Relaxed surfaces of Zr4N5 (C2/m)

Miller indices refer to the conventional cell with roughly a = 10.8 Å, b = 3.2 Å, c = 8.1 Å, beta = 122.2°. A slab's termination, or an adsorbate's site, needn't be the most stable one. Unless it was free, the lattice is the bulk crystal's, which may come from another functional.

A (201) slab with OH added as an adsorbate (HN30OZr24), relaxed in r2SCAN with the first 28 atoms held:
56
Lattice="6.4473 0 0 1.6118 11.9212 0 0 0 23.5073" pbc="T T F"
N 1.612 9.064 6.308
N 4.835 9.064 6.308
N 1.612 6.115 6.816
N 4.835 6.115 6.816
Zr 3.224 7.806 6.758
Zr 6.447 7.806 6.758
Zr 3.224 4.702 7.294
Zr 6.447 4.702 7.294
N 1.612 3.061 7.456
N 4.835 3.061 7.456
Zr 3.224 1.516 7.747
Zr 6.447 1.516 7.747
N 3.224 11.871 7.939
N 6.447 11.871 7.939
Zr 1.612 10.223 7.964
Zr 4.835 10.223 7.964
N 3.224 8.84 8.578
N 6.447 8.84 8.578
N 3.224 4.842 9.324
N 6.447 4.842 9.324
N 3.224 1.803 9.823
N 6.447 1.803 9.823
Zr 1.612 3.433 9.827
Zr 4.835 3.433 9.827
Zr 1.612 0.248 10.36
Zr 4.835 0.248 10.36
N 1.612 10.603 10.504
N 4.835 10.603 10.504
Zr 3.193 9.006 10.666
Zr 6.478 9.006 10.666
N 1.612 7.471 11.148
Zr 3.197 5.897 11.17
Zr 6.475 5.897 11.171
N 4.835 7.486 11.203
N 4.836 4.452 11.644
N 1.612 4.461 11.663
N 1.607 0.439 12.414
N 4.841 0.44 12.414
N 3.245 9.339 13.007
N 6.425 9.34 13.007
Zr 1.612 10.961 13.032
Zr 4.835 10.965 13.01
Zr 4.835 7.776 13.257
N 3.238 6.194 13.487
N 6.433 6.194 13.485
Zr 1.612 7.794 13.538
Zr 1.612 4.558 13.692
Zr 4.836 4.56 13.663
Zr 1.613 1.458 14.238
Zr 4.834 1.458 14.24
N 3.222 3.157 14.157
N 6.449 3.159 14.16
N 3.224 0.211 14.677
N 6.447 0.208 14.686
O 1.608 8.201 15.46
H 1.601 8.838 16.172

A (201) slab with OH added as an adsorbate (HN30OZr24), relaxed in r2SCAN with the first 28 atoms held:
56
Lattice="6.4473 0 0 1.6118 11.9212 0 0 0 23.5073" pbc="T T F"
N 1.612 9.064 6.308
N 4.835 9.064 6.308
N 1.612 6.115 6.816
N 4.835 6.115 6.816
Zr 3.224 7.806 6.758
Zr 6.447 7.806 6.758
Zr 3.224 4.702 7.294
Zr 6.447 4.702 7.294
N 1.612 3.061 7.456
N 4.835 3.061 7.456
Zr 3.224 1.516 7.747
Zr 6.447 1.516 7.747
N 3.224 11.871 7.939
N 6.447 11.871 7.939
Zr 1.612 10.223 7.964
Zr 4.835 10.223 7.964
N 3.224 8.84 8.578
N 6.447 8.84 8.578
N 3.224 4.842 9.324
N 6.447 4.842 9.324
N 3.224 1.803 9.823
N 6.447 1.803 9.823
Zr 1.612 3.433 9.827
Zr 4.835 3.433 9.827
Zr 1.612 0.248 10.36
Zr 4.835 0.248 10.36
N 1.612 10.603 10.504
N 4.835 10.603 10.504
Zr 3.224 8.998 10.666
Zr 6.448 9.003 10.694
Zr 3.223 5.888 11.184
Zr 6.447 5.887 11.203
N 1.615 7.48 11.229
N 4.832 7.479 11.229
N 1.634 4.433 11.65
N 4.812 4.433 11.65
N 1.611 0.447 12.408
N 4.836 0.461 12.404
N 6.447 9.424 12.889
Zr 1.609 10.961 12.993
Zr 4.839 10.961 12.991
N 3.224 9.302 13.095
N 6.446 6.073 13.386
Zr 1.567 7.766 13.423
Zr 4.88 7.768 13.422
N 3.223 6.208 13.555
Zr 1.608 4.525 13.675
Zr 4.835 4.528 13.674
Zr 4.836 1.436 14.247
N 3.222 3.131 14.171
N 6.447 3.128 14.158
Zr 1.612 1.431 14.251
N 3.226 0.176 14.676
N 6.445 0.179 14.678
O 6.448 7.978 15.071
H 6.45 8.865 15.452
